Relaxed structures from a DFT study of NiCp2 adsorbed on Si(100)-(2×1), with one H on each dimer atom

They can include metastable forms and reference structures, such as a clean host or a free molecule. Learned potentials proposed many of the starting structures, and made any amorphous part.

A slab (C10H34NiSi56, net moment 2 μB), relaxed in r2SCAN+rVV10 with the first 32 atoms held:
101
Lattice="10.8715 0 0 0 10.8715 0 0 0 31" pbc="T T F"
H 0.806 0.806 5.006
H 6.239 0.804 5
H 1.912 1.912 5.006
H 7.35 1.914 5
H 3.524 3.524 5.006
H 8.957 3.522 5
H 4.63 4.63 5.006
H 10.068 4.632 5
H 0.804 6.239 5
H 6.242 6.242 5.006
H 7.348 7.348 5.006
H 1.914 7.35 5
H 3.522 8.957 5
H 8.959 8.959 5.006
H 4.632 10.068 5
H 10.066 10.066 5.006
Si 0 0 5.928
Si 5.436 0 5.928
Si 2.718 2.718 5.928
Si 8.154 2.718 5.928
Si 0 5.436 5.928
Si 5.436 5.436 5.928
Si 2.718 8.154 5.928
Si 8.154 8.154 5.928
Si 4.077 1.359 7.287
Si 9.513 1.359 7.287
Si 1.359 4.077 7.287
Si 6.795 4.077 7.287
Si 4.077 6.795 7.287
Si 9.513 6.795 7.287
Si 1.359 9.513 7.287
Si 6.795 9.513 7.287
Si 8.131 0.023 8.644
Si 5.459 2.695 8.644
Si 10.848 2.742 8.643
Si 8.178 5.413 8.643
Si 2.694 5.46 8.644
Si 0.024 8.13 8.644
Si 5.412 8.177 8.643
Si 2.741 10.848 8.643
Si 1.359 1.359 9.916
Si 4.075 4.077 9.918
Si 6.795 6.795 9.916
Si 9.513 9.511 9.918
Si 6.795 1.359 10.084
Si 9.513 4.077 10.084
Si 1.359 6.794 10.086
Si 4.076 9.512 10.084
Si 0.001 0 11.232
Si 2.716 2.717 11.232
Si 5.436 5.437 11.231
Si 8.153 8.152 11.232
Si 8.154 2.719 11.483
Si 0 5.436 11.488
Si 2.718 8.154 11.487
Si 5.435 10.87 11.484
Si 9.589 1.283 12.722
Si 3.999 1.434 12.723
Si 1.434 3.997 12.727
Si 6.718 4.154 12.722
Si 4.155 6.719 12.726
Si 9.433 6.87 12.727
Si 6.87 9.435 12.723
Si 1.283 9.591 12.726
Si 2.212 0.509 13.947
Si 0.504 2.207 13.946
Si 4.931 3.222 13.94
Si 3.23 4.924 13.937
Si 7.642 5.941 13.946
Si 5.944 7.649 13.947
Si 10.359 8.666 13.938
Si 8.657 10.367 13.94
H 2.595 0.134 15.34
H 0.119 2.579 15.339
H 5.306 2.847 15.336
H 2.855 5.3 15.33
H 8.015 5.555 15.339
H 5.569 8.034 15.339
H 10.734 8.29 15.332
H 8.283 10.742 15.336
H 0.093 5.512 15.542
H 2.622 8.081 15.58
C 0.081 5.496 16.623
C 2.626 8.07 16.661
H 1.635 3.971 17.121
H 4.156 6.515 17.142
H 9.42 7.04 17.131
H 1.07 9.584 17.185
C 0.895 4.682 17.456
C 10.136 6.303 17.461
C 3.437 7.243 17.485
C 1.806 8.864 17.507
Ni 1.35 6.769 17.835
C 0.583 4.987 18.807
C 10.447 5.989 18.811
C 3.117 7.525 18.84
C 2.109 8.527 18.854
H 1.045 4.548 19.678
H 10.009 6.446 19.684
H 3.549 7.048 19.705
H 1.641 8.944 19.732

A slab (C10H34NiSi56, net moment 2 μB), relaxed in r2SCAN+rVV10 with the first 32 atoms held:
101
Lattice="10.8715 0 0 0 10.8715 0 0 0 31" pbc="T T F"
H 0.806 0.806 5.006
H 6.239 0.804 5
H 1.912 1.912 5.006
H 7.35 1.914 5
H 3.524 3.524 5.006
H 8.957 3.522 5
H 4.63 4.63 5.006
H 10.068 4.632 5
H 0.804 6.239 5
H 6.242 6.242 5.006
H 7.348 7.348 5.006
H 1.914 7.35 5
H 3.522 8.957 5
H 8.959 8.959 5.006
H 4.632 10.068 5
H 10.066 10.066 5.006
Si 0 0 5.928
Si 5.436 0 5.928
Si 2.718 2.718 5.928
Si 8.154 2.718 5.928
Si 0 5.436 5.928
Si 5.436 5.436 5.928
Si 2.718 8.154 5.928
Si 8.154 8.154 5.928
Si 4.077 1.359 7.287
Si 9.513 1.359 7.287
Si 1.359 4.077 7.287
Si 6.795 4.077 7.287
Si 4.077 6.795 7.287
Si 9.513 6.795 7.287
Si 1.359 9.513 7.287
Si 6.795 9.513 7.287
Si 8.13 0.023 8.644
Si 5.458 2.695 8.644
Si 10.849 2.743 8.644
Si 8.179 5.413 8.643
Si 2.694 5.459 8.644
Si 0.023 8.129 8.644
Si 5.413 8.178 8.643
Si 2.741 10.85 8.643
Si 1.36 1.361 9.918
Si 4.075 4.076 9.919
Si 6.799 6.797 9.915
Si 9.512 9.511 9.916
Si 6.794 1.36 10.084
Si 9.516 4.08 10.085
Si 1.357 6.793 10.086
Si 4.076 9.515 10.083
Si 2.717 2.719 11.239
Si 5.44 5.437 11.225
Si 8.155 8.153 11.237
Si 0 10.87 11.227
Si 5.434 0.002 11.486
Si 8.154 2.721 11.481
Si 0 5.438 11.495
Si 2.716 8.155 11.482
Si 9.588 1.282 12.715
Si 4.001 1.436 12.732
Si 1.437 4 12.737
Si 6.722 4.159 12.719
Si 4.158 6.721 12.712
Si 9.436 6.874 12.738
Si 6.87 9.438 12.725
Si 1.278 9.588 12.722
Si 2.208 0.502 13.944
Si 0.501 2.203 13.944
Si 4.938 3.229 13.941
Si 3.239 4.936 13.938
Si 7.642 5.945 13.95
Si 5.94 7.648 13.941
Si 8.658 10.372 13.94
Si 10.36 8.671 13.95
H 2.578 0.12 15.34
H 0.108 2.562 15.339
H 5.321 2.86 15.337
H 2.883 5.33 15.331
H 8.007 5.567 15.346
H 5.552 8.024 15.334
H 10.732 8.312 15.348
H 8.281 10.757 15.333
H 0.23 5.208 15.447
H 2.723 2.697 16.226
C 0.119 5.431 16.498
H 1.654 7.018 16.839
H 9.388 4.016 17.143
C 0.871 6.387 17.233
C 2.612 2.916 17.277
C 10.083 4.803 17.393
H 4.119 4.529 17.612
H 0.974 1.534 17.901
C 3.352 3.882 18.01
Ni 1.246 4.417 18.045
C 1.688 2.3 18.162
C 0.427 6.351 18.582
C 10.273 5.372 18.681
C 1.859 2.885 19.446
C 2.886 3.862 19.352
H 0.815 6.948 19.393
H 9.747 5.093 19.58
H 3.237 4.493 20.153
H 1.293 2.643 20.333

A slab (C10H34NiSi56, net moment 2 μB), relaxed in r2SCAN+rVV10 with the first 32 atoms held:
101
Lattice="10.8715 0 0 0 10.8715 0 0 0 31" pbc="T T F"
H 0.806 0.806 5.006
H 6.239 0.804 5
H 1.912 1.912 5.006
H 7.35 1.914 5
H 3.524 3.524 5.006
H 8.957 3.522 5
H 4.63 4.63 5.006
H 10.068 4.632 5
H 0.804 6.239 5
H 6.242 6.242 5.006
H 7.348 7.348 5.006
H 1.914 7.35 5
H 3.522 8.957 5
H 8.959 8.959 5.006
H 4.632 10.068 5
H 10.066 10.066 5.006
Si 0 0 5.928
Si 5.436 0 5.928
Si 2.718 2.718 5.928
Si 8.154 2.718 5.928
Si 0 5.436 5.928
Si 5.436 5.436 5.928
Si 2.718 8.154 5.928
Si 8.154 8.154 5.928
Si 4.077 1.359 7.287
Si 9.513 1.359 7.287
Si 1.359 4.077 7.287
Si 6.795 4.077 7.287
Si 4.077 6.795 7.287
Si 9.513 6.795 7.287
Si 1.359 9.513 7.287
Si 6.795 9.513 7.287
Si 8.131 0.024 8.643
Si 5.459 2.694 8.643
Si 10.848 2.742 8.644
Si 8.177 5.413 8.644
Si 2.695 5.459 8.643
Si 0.024 8.13 8.644
Si 5.413 8.177 8.644
Si 2.742 10.848 8.644
Si 1.36 1.359 9.916
Si 4.077 4.076 9.916
Si 6.795 6.795 9.919
Si 9.514 9.513 9.916
Si 6.795 1.359 10.085
Si 9.512 4.077 10.085
Si 1.36 6.795 10.085
Si 4.078 9.512 10.085
Si 0.001 0.001 11.231
Si 2.718 2.717 11.232
Si 5.435 5.434 11.233
Si 8.156 8.155 11.233
Si 5.437 0 11.487
Si 8.154 2.717 11.486
Si 0.001 5.436 11.486
Si 2.719 8.153 11.486
Si 9.591 1.282 12.724
Si 4 1.435 12.725
Si 1.436 3.999 12.725
Si 6.715 4.151 12.725
Si 4.153 6.715 12.726
Si 9.438 6.874 12.726
Si 6.875 9.437 12.727
Si 1.283 9.59 12.724
Si 2.211 0.507 13.945
Si 0.508 2.21 13.945
Si 4.928 3.221 13.949
Si 3.223 4.925 13.948
Si 7.649 5.939 13.94
Si 5.942 7.647 13.941
Si 10.368 8.663 13.947
Si 8.663 10.368 13.949
H 2.589 0.127 15.339
H 0.129 2.589 15.339
H 5.307 2.838 15.341
H 2.841 5.304 15.341
H 8.037 5.553 15.33
H 5.557 8.031 15.332
H 10.753 8.284 15.339
H 8.285 10.751 15.341
H 5.473 5.531 16.196
H 8.142 8.032 16.165
C 8.076 8.101 17.24
C 5.552 5.477 17.271
H 6.389 9.531 17.546
H 7.244 4.053 17.575
H 9.675 6.7 17.924
C 6.488 4.696 17.999
H 3.961 6.886 17.954
C 7.15 8.893 17.969
C 4.752 6.193 18.2
C 8.888 7.397 18.17
Ni 6.821 6.798 18.436
C 6.265 4.928 19.383
C 7.391 8.681 19.353
C 5.193 5.853 19.507
C 8.463 7.757 19.477
H 6.825 4.494 20.197
H 6.841 9.128 20.167
H 4.797 6.244 20.432
H 8.87 7.379 20.402

A slab (C10H34NiSi56), relaxed in r2SCAN+rVV10 with the first 32 atoms held:
101
Lattice="10.8715 0 0 0 10.8715 0 0 0 31" pbc="T T F"
H 0.806 0.806 5.006
H 6.239 0.804 5
H 1.912 1.912 5.006
H 7.35 1.914 5
H 3.524 3.524 5.006
H 8.957 3.522 5
H 4.63 4.63 5.006
H 10.068 4.632 5
H 0.804 6.239 5
H 6.242 6.242 5.006
H 7.348 7.348 5.006
H 1.914 7.35 5
H 3.522 8.957 5
H 8.959 8.959 5.006
H 4.632 10.068 5
H 10.066 10.066 5.006
Si 0 0 5.928
Si 5.436 0 5.928
Si 2.718 2.718 5.928
Si 8.154 2.718 5.928
Si 0 5.436 5.928
Si 5.436 5.436 5.928
Si 2.718 8.154 5.928
Si 8.154 8.154 5.928
Si 4.077 1.359 7.287
Si 9.513 1.359 7.287
Si 1.359 4.077 7.287
Si 6.795 4.077 7.287
Si 4.077 6.795 7.287
Si 9.513 6.795 7.287
Si 1.359 9.513 7.287
Si 6.795 9.513 7.287
Si 8.136 0.014 8.644
Si 5.454 2.71 8.644
Si 10.846 2.741 8.642
Si 8.177 5.411 8.645
Si 2.711 5.454 8.643
Si 0.014 8.135 8.644
Si 5.411 8.177 8.645
Si 2.742 10.845 8.643
Si 1.356 1.356 9.911
Si 6.791 6.79 9.918
Si 9.496 9.496 9.944
Si 4.097 4.097 9.951
Si 6.796 1.366 10.055
Si 9.511 4.075 10.086
Si 1.368 6.796 10.055
Si 4.076 9.511 10.086
Si 2.717 2.717 11.224
Si 10.869 10.868 11.233
Si 5.463 5.463 11.29
Si 8.126 8.126 11.266
Si 5.444 0.022 11.454
Si 8.142 2.706 11.474
Si 0.023 5.444 11.453
Si 2.708 8.141 11.476
Si 9.586 1.283 12.721
Si 3.998 1.432 12.709
Si 1.433 3.998 12.709
Si 9.464 6.854 12.709
Si 6.854 9.463 12.711
Si 1.284 9.585 12.721
Si 6.729 4.133 12.752
Si 4.136 6.729 12.755
Si 2.211 0.508 13.933
Si 0.508 2.21 13.932
Si 4.916 3.207 13.95
Si 3.208 4.915 13.95
Si 10.364 8.658 13.937
Si 8.659 10.364 13.937
Si 8.141 5.474 14.073
Si 5.479 8.139 14.078
H 9.12 4.503 14.662
H 4.508 9.117 14.67
H 2.585 0.143 15.332
H 0.143 2.584 15.332
H 5.27 2.782 15.336
H 2.783 5.269 15.337
H 10.738 8.287 15.337
H 8.288 10.738 15.337
C 7.459 6.349 15.638
C 6.36 7.456 15.642
H 8.388 6.773 16.043
H 6.793 8.383 16.041
C 6.896 5.307 16.587
C 5.32 6.901 16.597
H 7.39 4.35 16.72
H 4.37 7.404 16.74
C 5.49 5.492 16.758
H 4.743 4.751 17.006
Ni 6.384 6.367 18.176
H 8.685 7.845 18.94
C 7.808 7.351 19.328
H 6.251 8.947 19.293
C 6.528 7.929 19.519
H 8.512 5.255 19.675
C 7.713 5.98 19.722
C 5.66 6.932 20.081
C 6.401 5.739 20.226
H 4.623 7.076 20.341
H 6.032 4.799 20.605

A slab (C10H34NiSi56, net moment 2 μB), relaxed in r2SCAN+rVV10 with the first 32 atoms held:
101
Lattice="10.8715 0 0 0 10.8715 0 0 0 31" pbc="T T F"
H 0.81 0.81 5.01
H 6.24 0.8 5
H 1.91 1.91 5.01
H 7.35 1.91 5
H 3.52 3.52 5.01
H 8.96 3.52 5
H 4.63 4.63 5.01
H 10.07 4.63 5
H 0.8 6.24 5
H 6.24 6.24 5.01
H 1.91 7.35 5
H 7.35 7.35 5.01
H 3.52 8.96 5
H 8.96 8.96 5.01
H 4.63 10.07 5
H 10.07 10.07 5.01
Si 0 0 5.93
Si 5.44 0 5.93
Si 2.72 2.72 5.93
Si 8.15 2.72 5.93
Si 0 5.44 5.93
Si 5.44 5.44 5.93
Si 2.72 8.15 5.93
Si 8.15 8.15 5.93
Si 4.08 1.36 7.29
Si 9.51 1.36 7.29
Si 1.36 4.08 7.29
Si 6.8 4.08 7.29
Si 4.08 6.8 7.29
Si 9.51 6.8 7.29
Si 1.36 9.51 7.29
Si 6.8 9.51 7.29
Si 8.132 0.023 8.648
Si 5.461 2.698 8.646
Si 10.849 2.743 8.645
Si 8.18 5.415 8.648
Si 2.696 5.462 8.646
Si 0.024 8.131 8.648
Si 5.414 8.18 8.648
Si 2.742 10.848 8.645
Si 1.36 1.36 9.917
Si 4.077 4.079 9.92
Si 6.795 6.795 9.92
Si 9.514 9.513 9.923
Si 6.795 1.36 10.087
Si 9.515 4.078 10.087
Si 1.36 6.795 10.089
Si 4.077 9.514 10.087
Si 0.003 0.002 11.235
Si 2.718 2.718 11.234
Si 5.436 5.437 11.236
Si 8.153 8.153 11.236
Si 5.436 0.001 11.487
Si 8.155 2.719 11.486
Si 0.001 5.436 11.491
Si 2.719 8.155 11.49
Si 9.59 1.284 12.726
Si 3.999 1.435 12.726
Si 1.435 3.997 12.729
Si 6.719 4.154 12.725
Si 4.155 6.719 12.73
Si 9.433 6.87 12.73
Si 6.87 9.436 12.726
Si 1.284 9.592 12.73
Si 4.932 3.222 13.943
Si 3.229 4.924 13.941
Si 7.644 5.941 13.95
Si 10.36 8.666 13.941
Si 8.658 10.367 13.943
Si 2.213 0.509 13.95
Si 0.506 2.208 13.95
Si 5.945 7.648 13.95
H 2.598 0.135 15.343
H 0.121 2.582 15.343
H 5.306 2.847 15.339
H 2.852 5.298 15.334
H 8.016 5.555 15.343
H 5.57 8.033 15.344
H 10.735 8.29 15.334
H 8.284 10.742 15.339
H 0.082 5.513 15.563
H 2.624 8.067 15.588
C 0.067 5.504 16.644
C 2.625 8.065 16.669
H 9.41 7.056 17.139
H 1.614 3.976 17.155
H 4.147 6.508 17.167
H 1.073 9.589 17.176
C 0.877 4.692 17.484
C 10.124 6.319 17.475
C 3.43 7.242 17.502
C 1.806 8.869 17.507
Ni 1.339 6.779 17.85
C 0.563 5.006 18.833
C 10.43 6.012 18.828
C 3.107 7.536 18.854
C 2.103 8.542 18.857
H 1.021 4.572 19.708
H 9.991 6.476 19.698
H 3.535 7.063 19.724
H 1.634 8.968 19.73
